Relaxed structures from a DFT study of P on Mo's site at the top of the slip by 1/2[11-1] on (112) in Mo (Im-3m)

They can include metastable forms and reference structures, such as a clean host or a free molecule. Learned potentials proposed many of the starting structures, and made any amorphous part.

A guest at one site (Mo101P), relaxed in r2SCAN with the slip held:
102
Lattice="0 -8.9119 0 8.1861 4.4559 0 0.6458 -2.228 22.0509" pbc="T T T"
Mo 0.909 -2.229 0.55
Mo 0.91 -6.684 0.552
Mo 3.637 -6.685 0.552
Mo 3.635 -2.227 0.552
Mo 6.368 -2.228 0.551
Mo 6.37 2.229 0.551
Mo 1.818 -4.456 1.845
Mo 4.551 -4.457 1.843
Mo 7.276 -4.456 1.841
Mo 1.818 0 1.844
Mo 4.549 0 1.839
Mo 7.274 0.001 1.842
Mo 2.73 -6.682 3.13
Mo 2.733 -2.23 3.131
Mo 5.455 -2.229 3.134
Mo 8.185 -2.227 3.134
Mo 5.457 2.229 3.135
Mo 8.184 2.228 3.133
Mo 0.912 -8.913 4.415
Mo 0.907 -4.456 4.429
Mo 3.638 -4.456 4.426
Mo 6.368 -4.455 4.434
Mo 3.636 0 4.413
Mo 6.368 0 4.432
Mo 1.819 -6.673 5.714
Mo 4.549 -6.686 5.711
Mo 1.819 -2.239 5.713
Mo 4.55 -2.225 5.714
Mo 7.275 -2.225 5.71
Mo 7.275 2.224 5.709
Mo 2.74 -4.455 7.003
Mo 5.457 -4.457 7.003
Mo 8.177 -4.455 6.965
Mo 2.726 -0.001 6.993
Mo 5.451 0 6.991
Mo 8.193 0 7.008
Mo 0.926 -6.701 8.263
Mo 3.626 -6.678 8.296
Mo 0.925 -2.21 8.266
Mo 3.627 -2.236 8.294
Mo 6.36 -2.223 8.28
Mo 6.364 2.224 8.279
P 1.75 -8.913 9.331
Mo 7.396 -4.457 9.54
Mo 4.476 0.004 9.529
Mo 1.866 -4.458 9.606
Mo 4.6 -4.454 9.569
Mo 7.198 -0.002 9.557
Mo 1.543 -6.828 10.938
Mo 1.537 -2.089 10.935
Mo 6.992 -2.249 11.035
Mo 6.988 2.247 11.037
Mo 4.322 -6.632 11.056
Mo 4.322 -2.273 11.056
Mo 2.469 -8.913 12.198
Mo 2.459 -4.456 12.283
Mo 5.189 -4.453 12.348
Mo 5.19 0 12.286
Mo 7.976 0 12.274
Mo 7.878 -4.457 12.366
Mo 0.654 -6.688 13.565
Mo 3.366 -6.692 13.587
Mo 6.104 -6.7 13.61
Mo 0.654 -2.224 13.566
Mo 3.363 -2.22 13.587
Mo 6.105 -2.212 13.61
Mo 4.27 -0.001 14.846
Mo 1.553 -8.911 14.854
Mo 1.561 -4.457 14.853
Mo 4.281 -4.456 14.866
Mo 7.014 -4.456 14.882
Mo 7.024 0.001 14.852
Mo 2.462 -6.681 16.145
Mo 2.463 -2.23 16.145
Mo 5.192 -6.69 16.154
Mo 5.193 -2.222 16.153
Mo 7.925 -2.226 16.157
Mo 7.926 2.227 16.156
Mo 0.649 -8.912 17.444
Mo 3.373 -8.913 17.443
Mo 0.646 -4.455 17.44
Mo 3.375 -4.456 17.444
Mo 6.102 -4.456 17.447
Mo 6.102 0 17.437
Mo 1.554 -6.684 18.734
Mo 4.283 -6.686 18.733
Mo 7.013 -6.684 18.736
Mo 1.555 -2.227 18.734
Mo 4.284 -2.226 18.734
Mo 7.015 -2.229 18.737
Mo 2.466 -8.912 20.025
Mo 2.465 -4.455 20.023
Mo 5.193 -4.458 20.024
Mo 7.922 -4.455 20.026
Mo 5.195 0.001 20.023
Mo 7.92 -0.001 20.023
Mo 0.647 -6.683 21.313
Mo 3.375 -6.684 21.313
Mo 6.102 -6.683 21.312
Mo 0.649 -2.228 21.313
Mo 3.374 -2.228 21.312
Mo 6.101 -2.229 21.314

A guest at one site (Mo101P), relaxed in r2SCAN with the slip held:
102
Lattice="0 -8.9119 0 8.1861 4.4559 0 0.6458 -2.228 22.0509" pbc="T T T"
Mo 3.641 -6.684 0.549
Mo 0.909 -6.685 0.555
Mo 0.907 -2.228 0.551
Mo 3.64 -2.228 0.553
Mo 6.366 -2.228 0.551
Mo 6.366 2.229 0.553
Mo 1.821 -4.458 1.841
Mo 4.546 -4.455 1.843
Mo 7.276 -4.455 1.841
Mo 1.822 0.001 1.842
Mo 4.546 -0.001 1.843
Mo 7.277 0 1.84
Mo 2.725 -6.685 3.132
Mo 2.724 -2.228 3.129
Mo 5.465 -2.227 3.145
Mo 8.186 -2.228 3.128
Mo 5.459 2.228 3.136
Mo 8.186 2.228 3.132
Mo 0.908 -8.917 4.421
Mo 0.907 -4.452 4.419
Mo 3.64 -4.453 4.412
Mo 6.368 -4.454 4.418
Mo 3.64 -0.004 4.414
Mo 6.366 0 4.416
Mo 1.825 -6.684 5.707
Mo 4.56 -6.683 5.703
Mo 1.821 -2.229 5.707
Mo 4.529 -2.228 5.712
Mo 7.278 -2.228 5.725
Mo 7.274 2.228 5.709
Mo 2.729 -4.462 6.975
Mo 5.454 -4.453 6.978
Mo 8.19 -4.433 6.983
Mo 2.731 0.004 6.975
Mo 5.455 -0.002 6.978
Mo 8.185 -0.021 6.978
P 1.002 -6.685 8.208
Mo 3.623 -6.683 8.257
Mo 0.886 -2.229 8.267
Mo 3.632 -2.228 8.28
Mo 6.326 -2.228 8.262
Mo 6.362 2.229 8.254
Mo 1.828 -8.901 9.506
Mo 1.809 -4.468 9.496
Mo 4.55 -4.465 9.545
Mo 7.272 -4.417 9.531
Mo 4.555 0.011 9.544
Mo 7.273 -0.041 9.534
Mo 1.561 -6.68 10.923
Mo 4.276 -6.687 11.045
Mo 1.582 -2.231 11.024
Mo 4.289 -2.223 11.035
Mo 7.026 2.229 10.999
Mo 6.971 -2.232 11.075
Mo 2.456 -8.903 12.29
Mo 2.458 -4.464 12.286
Mo 5.192 -4.466 12.317
Mo 7.931 -4.456 12.312
Mo 5.198 0.011 12.319
Mo 7.927 -0.002 12.313
Mo 0.652 -6.683 13.581
Mo 3.36 -6.685 13.576
Mo 6.11 -6.683 13.59
Mo 0.648 -2.229 13.59
Mo 3.373 -2.228 13.596
Mo 6.103 -2.228 13.6
Mo 1.556 -8.911 14.867
Mo 1.555 -4.456 14.866
Mo 4.282 -4.46 14.867
Mo 7.015 -4.455 14.872
Mo 4.282 0.004 14.867
Mo 7.014 -0.002 14.874
Mo 2.462 -6.683 16.152
Mo 5.193 -6.684 16.153
Mo 2.465 -2.227 16.152
Mo 5.193 -2.229 16.159
Mo 7.924 -2.228 16.157
Mo 7.924 2.228 16.157
Mo 0.646 -8.912 17.448
Mo 3.374 -8.914 17.449
Mo 0.646 -4.454 17.448
Mo 3.374 -4.456 17.447
Mo 6.103 -4.457 17.448
Mo 6.103 0.001 17.448
Mo 1.557 -6.684 18.736
Mo 4.284 -6.684 18.736
Mo 7.01 -6.684 18.738
Mo 1.555 -2.228 18.736
Mo 4.285 -2.229 18.736
Mo 7.013 -2.227 18.738
Mo 2.465 -8.911 20.024
Mo 2.465 -4.456 20.026
Mo 5.193 -4.456 20.026
Mo 7.925 -4.456 20.027
Mo 5.191 0 20.028
Mo 7.923 -0.001 20.027
Mo 0.646 -6.685 21.315
Mo 3.374 -6.684 21.313
Mo 6.106 -6.683 21.312
Mo 0.645 -2.227 21.314
Mo 3.372 -2.228 21.313
Mo 6.104 -2.229 21.312

A guest at one site (Mo101P), relaxed in r2SCAN with the slip held:
102
Lattice="0 -8.9119 0 8.1861 4.4559 0 0.6458 -2.228 22.0509" pbc="T T T"
Mo 0.911 -6.684 0.553
Mo 3.64 -6.686 0.555
Mo 0.91 -2.227 0.551
Mo 3.639 -2.227 0.554
Mo 6.364 -2.228 0.554
Mo 6.365 2.227 0.555
Mo 1.817 -4.455 1.843
Mo 4.547 -4.457 1.841
Mo 1.819 0.001 1.837
Mo 4.542 -0.001 1.849
Mo 7.277 0 1.848
Mo 7.284 -4.456 1.857
Mo 2.729 -6.68 3.13
Mo 2.729 -2.232 3.129
Mo 5.46 -2.231 3.127
Mo 8.182 -2.23 3.124
Mo 5.459 2.23 3.126
Mo 8.185 2.232 3.124
Mo 0.913 -8.912 4.435
Mo 0.913 -4.455 4.422
Mo 3.642 -4.456 4.417
Mo 6.349 -4.456 4.427
Mo 3.64 0 4.41
Mo 6.372 0 4.417
Mo 1.818 -6.68 5.695
Mo 4.546 -6.69 5.71
Mo 1.82 -2.229 5.696
Mo 4.545 -2.223 5.708
Mo 7.28 -2.222 5.702
Mo 7.278 2.221 5.701
P 2.737 -0.003 6.944
Mo 2.734 -4.456 6.982
Mo 5.462 -4.455 6.975
Mo 8.178 -4.456 6.953
Mo 5.449 0 6.972
Mo 8.184 0.001 6.965
Mo 0.914 -6.677 8.237
Mo 3.636 -6.689 8.242
Mo 0.909 -2.233 8.236
Mo 3.638 -2.228 8.25
Mo 6.366 -2.217 8.259
Mo 6.366 2.22 8.262
Mo 1.812 -8.913 9.469
Mo 1.81 -4.458 9.547
Mo 4.609 -4.457 9.519
Mo 7.297 -4.451 9.534
Mo 4.456 -0.002 9.519
Mo 7.302 0.001 9.526
Mo 1.552 -6.708 11.023
Mo 4.296 -6.68 11.024
Mo 1.563 -2.208 11.02
Mo 4.29 -2.233 11.028
Mo 7.005 -2.249 11.035
Mo 6.999 2.255 11.036
Mo 2.462 -8.912 12.285
Mo 2.462 -4.458 12.321
Mo 5.184 -4.455 12.314
Mo 7.921 -4.456 12.32
Mo 5.2 0.002 12.282
Mo 7.933 0 12.296
Mo 0.645 -6.687 13.596
Mo 3.375 -6.689 13.592
Mo 6.104 -6.688 13.601
Mo 0.645 -2.225 13.594
Mo 3.375 -2.222 13.593
Mo 6.103 -2.224 13.601
Mo 1.557 -8.912 14.872
Mo 1.558 -4.455 14.87
Mo 4.287 -4.456 14.875
Mo 7.01 -4.457 14.874
Mo 4.28 0 14.871
Mo 7.012 0.001 14.866
Mo 2.463 -6.681 16.159
Mo 5.193 -6.685 16.158
Mo 2.463 -2.231 16.159
Mo 5.194 -2.226 16.16
Mo 7.924 -2.228 16.161
Mo 7.924 2.227 16.161
Mo 0.646 -8.911 17.45
Mo 3.375 -8.91 17.45
Mo 0.644 -4.457 17.449
Mo 3.374 -4.456 17.449
Mo 6.105 -0.001 17.448
Mo 6.103 -4.457 17.451
Mo 1.555 -6.685 18.74
Mo 4.285 -6.685 18.739
Mo 7.012 -6.684 18.74
Mo 1.557 -2.227 18.74
Mo 4.285 -2.227 18.737
Mo 7.01 -2.228 18.742
Mo 2.465 -8.913 20.03
Mo 2.464 -4.455 20.027
Mo 5.192 -4.456 20.027
Mo 7.924 -4.457 20.029
Mo 5.193 0 20.027
Mo 7.924 0.001 20.026
Mo 0.644 -6.683 21.316
Mo 3.374 -6.683 21.316
Mo 6.105 -6.684 21.319
Mo 0.645 -2.229 21.317
Mo 3.375 -2.229 21.321
Mo 6.105 -2.228 21.312

A guest at one site (Mo101P), relaxed in r2SCAN with the slip held:
102
Lattice="0 -8.9119 0 8.1861 4.4559 0 0.6458 -2.228 22.0509" pbc="T T T"
P 0.911 -6.683 0.54
Mo 3.634 -6.685 0.545
Mo 0.909 -2.228 0.544
Mo 3.641 -2.229 0.549
Mo 6.373 -2.228 0.544
Mo 6.363 2.228 0.541
Mo 1.819 -4.459 1.822
Mo 4.545 -4.454 1.829
Mo 7.28 -4.445 1.822
Mo 1.819 0 1.823
Mo 4.544 -0.001 1.828
Mo 7.28 -0.009 1.823
Mo 2.719 -6.684 3.1
Mo 2.726 -2.228 3.106
Mo 5.449 -2.228 3.111
Mo 8.188 -2.228 3.101
Mo 5.477 2.228 3.1
Mo 8.185 2.228 3.112
Mo 0.909 -8.916 4.397
Mo 0.911 -4.452 4.396
Mo 3.638 -4.459 4.4
Mo 6.365 -4.457 4.4
Mo 3.639 0.003 4.4
Mo 6.366 0.001 4.399
Mo 1.818 -6.685 5.687
Mo 4.54 -6.684 5.669
Mo 1.823 -2.228 5.682
Mo 4.548 -2.228 5.679
Mo 7.279 -2.227 5.679
Mo 7.279 2.227 5.685
Mo 2.728 -4.458 6.957
Mo 5.46 -4.455 6.954
Mo 8.184 -4.454 6.956
Mo 2.728 0.001 6.959
Mo 5.46 0 6.955
Mo 8.184 -0.001 6.955
Mo 0.907 -6.683 8.242
Mo 3.641 -6.683 8.246
Mo 0.91 -2.229 8.248
Mo 3.641 -2.229 8.248
Mo 6.365 2.228 8.241
Mo 6.366 -2.228 8.251
Mo 1.822 -8.909 9.527
Mo 1.817 -4.456 9.531
Mo 4.546 -4.459 9.53
Mo 7.276 -4.456 9.533
Mo 4.549 0.001 9.534
Mo 7.277 0 9.533
Mo 1.555 -6.682 11.039
Mo 4.279 -6.683 11.039
Mo 1.559 -2.227 11.037
Mo 4.288 -2.231 11.037
Mo 7.01 -2.227 11.039
Mo 7.013 2.226 11.036
Mo 2.464 -8.914 12.315
Mo 2.465 -4.454 12.321
Mo 5.194 -4.456 12.319
Mo 7.924 -4.457 12.32
Mo 5.191 0 12.323
Mo 7.924 0.001 12.319
Mo 0.645 -6.685 13.61
Mo 3.374 -6.684 13.609
Mo 6.104 -6.683 13.607
Mo 0.644 -2.227 13.609
Mo 3.374 -2.228 13.609
Mo 6.105 -2.228 13.609
Mo 1.556 -8.911 14.885
Mo 1.554 -4.455 14.882
Mo 4.288 -4.456 14.885
Mo 7.012 -4.457 14.885
Mo 4.284 -0.001 14.878
Mo 7.01 0 14.883
Mo 2.468 -6.686 16.172
Mo 5.19 -6.683 16.174
Mo 2.466 -2.227 16.171
Mo 5.191 -2.228 16.174
Mo 7.924 -2.229 16.171
Mo 7.923 2.23 16.169
Mo 0.647 -8.912 17.457
Mo 3.37 -8.913 17.466
Mo 0.643 -4.456 17.463
Mo 3.372 -4.455 17.46
Mo 6.11 -4.456 17.475
Mo 6.105 0 17.466
Mo 1.556 -6.68 18.749
Mo 4.285 -6.684 18.745
Mo 7.012 -6.68 18.745
Mo 1.554 -2.232 18.749
Mo 4.285 -2.229 18.746
Mo 7.012 -2.231 18.745
Mo 2.462 -8.912 20.039
Mo 2.469 -4.455 20.032
Mo 5.176 -4.456 20.045
Mo 7.93 -4.455 20.044
Mo 5.201 0 20.031
Mo 7.924 0 20.038
Mo 0.646 -6.682 21.317
Mo 3.372 -6.695 21.321
Mo 6.106 -6.686 21.313
Mo 0.646 -2.228 21.318
Mo 3.371 -2.218 21.319
Mo 6.106 -2.227 21.314

A guest at one site (Mo101P), relaxed in r2SCAN with the slip held:
102
Lattice="0 -8.9119 0 8.1861 4.4559 0 0.6458 -2.228 22.0509" pbc="T T T"
Mo 0.91 -6.685 0.537
Mo 3.635 -6.685 0.541
Mo 0.91 -2.229 0.535
Mo 3.635 -2.226 0.543
Mo 6.369 -2.216 0.535
Mo 6.37 2.218 0.535
Mo 1.811 -4.457 1.811
Mo 4.567 -4.456 1.811
Mo 7.274 -4.456 1.824
Mo 1.816 0 1.818
Mo 4.54 0.001 1.826
Mo 7.279 0 1.813
Mo 2.729 -6.68 3.112
Mo 2.729 -2.232 3.112
Mo 5.457 -2.229 3.113
Mo 8.185 -2.231 3.109
Mo 5.457 2.229 3.112
Mo 8.186 2.232 3.108
Mo 0.913 -8.913 4.394
Mo 0.909 -4.456 4.401
Mo 3.631 -4.455 4.381
Mo 6.369 -4.457 4.398
Mo 3.637 -0.001 4.393
Mo 6.371 0.001 4.391
Mo 1.818 -6.683 5.686
Mo 4.549 -6.684 5.683
Mo 1.819 -2.229 5.687
Mo 4.551 -2.228 5.683
Mo 7.275 -2.227 5.685
Mo 7.275 2.227 5.684
Mo 2.73 -4.456 6.956
Mo 5.454 -4.456 6.955
Mo 8.187 -4.456 6.958
Mo 2.732 0 6.958
Mo 5.457 0.001 6.962
Mo 8.184 0 6.956
Mo 0.909 -6.682 8.248
Mo 0.912 -2.23 8.248
Mo 3.637 -6.683 8.252
Mo 3.638 -2.23 8.251
Mo 6.367 -2.228 8.253
Mo 6.367 2.229 8.251
Mo 1.82 -8.914 9.529
Mo 1.814 -4.455 9.532
Mo 4.548 -4.457 9.534
Mo 7.277 -4.458 9.529
Mo 4.55 0.001 9.53
Mo 7.277 0.004 9.535
Mo 1.555 -6.688 11.035
Mo 4.282 -6.684 11.041
Mo 1.555 -2.226 11.041
Mo 4.283 -2.227 11.037
Mo 7.017 -2.229 11.038
Mo 7.012 2.23 11.041
Mo 2.465 -8.913 12.319
Mo 2.465 -4.456 12.318
Mo 5.193 -4.453 12.32
Mo 7.92 -4.454 12.322
Mo 5.195 -0.001 12.319
Mo 7.923 -0.002 12.322
Mo 0.648 -6.684 13.615
Mo 3.375 -6.685 13.608
Mo 6.1 -6.684 13.612
Mo 0.645 -2.228 13.612
Mo 3.377 -2.228 13.616
Mo 6.102 -2.227 13.614
Mo 1.557 -8.911 14.886
Mo 1.557 -4.457 14.885
Mo 4.281 -4.456 14.887
Mo 7.013 -4.455 14.883
Mo 4.283 0 14.887
Mo 7.014 -0.001 14.884
Mo 2.461 -6.685 16.179
Mo 5.195 -6.683 16.177
Mo 2.463 -2.227 16.172
Mo 5.2 -2.229 16.189
Mo 7.923 -2.228 16.169
Mo 7.919 2.229 16.176
Mo 0.645 -8.916 17.462
Mo 3.375 -8.913 17.458
Mo 0.647 -4.453 17.461
Mo 3.375 -4.455 17.458
Mo 6.102 -4.452 17.458
Mo 6.103 -0.004 17.458
Mo 4.292 -6.685 18.745
Mo 1.558 -2.227 18.746
Mo 1.553 -6.684 18.757
Mo 7.016 -6.684 18.752
Mo 4.265 -2.228 18.759
Mo 7.02 -2.227 18.759
Mo 2.462 -8.902 20.035
Mo 2.463 -4.468 20.036
Mo 5.197 -4.458 20.028
Mo 7.922 -4.455 20.035
Mo 5.197 0.001 20.029
Mo 7.922 0.002 20.033
P 0.646 -6.684 21.311
Mo 3.37 -6.684 21.311
Mo 6.099 -6.683 21.307
Mo 0.646 -2.228 21.311
Mo 3.379 -2.229 21.315
Mo 6.108 -2.228 21.311
